Relaxed structures from a DFT study of gaseous SiH3(NSi2H6); name: trisilylamine (TSA)

They can include metastable forms and fragments. An ion may have rearranged or come apart. Learned potentials proposed many of the starting structures.

The neutral form of SiH3(NSi2H6) (9 H, 1 N and 3 Si atoms, singlet), relaxed in ωB97X-D3(BJ):
13
pbc="F F F"
Si -0.561 -1.602 -0.332
H 0.589 -2.523 -0.131
H -1.05 -1.726 -1.73
H -1.667 -1.989 0.582
Si -1.085 1.341 -0.132
N 0 0 0.001
Si 1.646 0.261 0.464
H -2.407 0.8 -0.543
H -1.227 2.052 1.165
H -0.616 2.319 -1.148
H 2.585 -0.196 -0.593
H 1.818 1.723 0.675
H 1.976 -0.459 1.721

The cation of SiH3(NSi2H6) (9 H, 1 N and 3 Si atoms, charge +1, doublet), relaxed in ωB97X-D3(BJ):
13
pbc="F F F"
Si -0.538 -1.696 -0.343
H 0.641 -2.556 -0.136
H -1.01 -1.626 -1.742
H -1.631 -1.908 0.63
Si -1.174 1.373 -0.156
N -0.001 0.001 0.001
Si 1.711 0.323 0.499
H -2.463 0.777 -0.549
H -1.165 1.988 1.189
H -0.552 2.228 -1.19
H 2.501 -0.208 -0.632
H 1.822 1.78 0.694
H 1.858 -0.475 1.736

The anion of SiH3(NSi2H6) (9 H, 1 N and 3 Si atoms, charge -1, doublet), relaxed in ωB97X-D3(BJ):
13
pbc="F F F"
Si -0.54 -1.721 -0.189
H 0.959 -2.213 -0.014
H -0.655 -1.974 -1.681
H -2.045 -1.276 0.056
Si -1.251 1.137 0.219
N -0.001 -0.011 0.084
Si 1.684 0.223 0.153
H -2.123 1.272 -0.987
H -2.154 0.968 1.398
H -0.628 2.493 0.405
H 2.426 -0.136 -1.092
H 1.948 1.69 0.356
H 2.38 -0.451 1.291
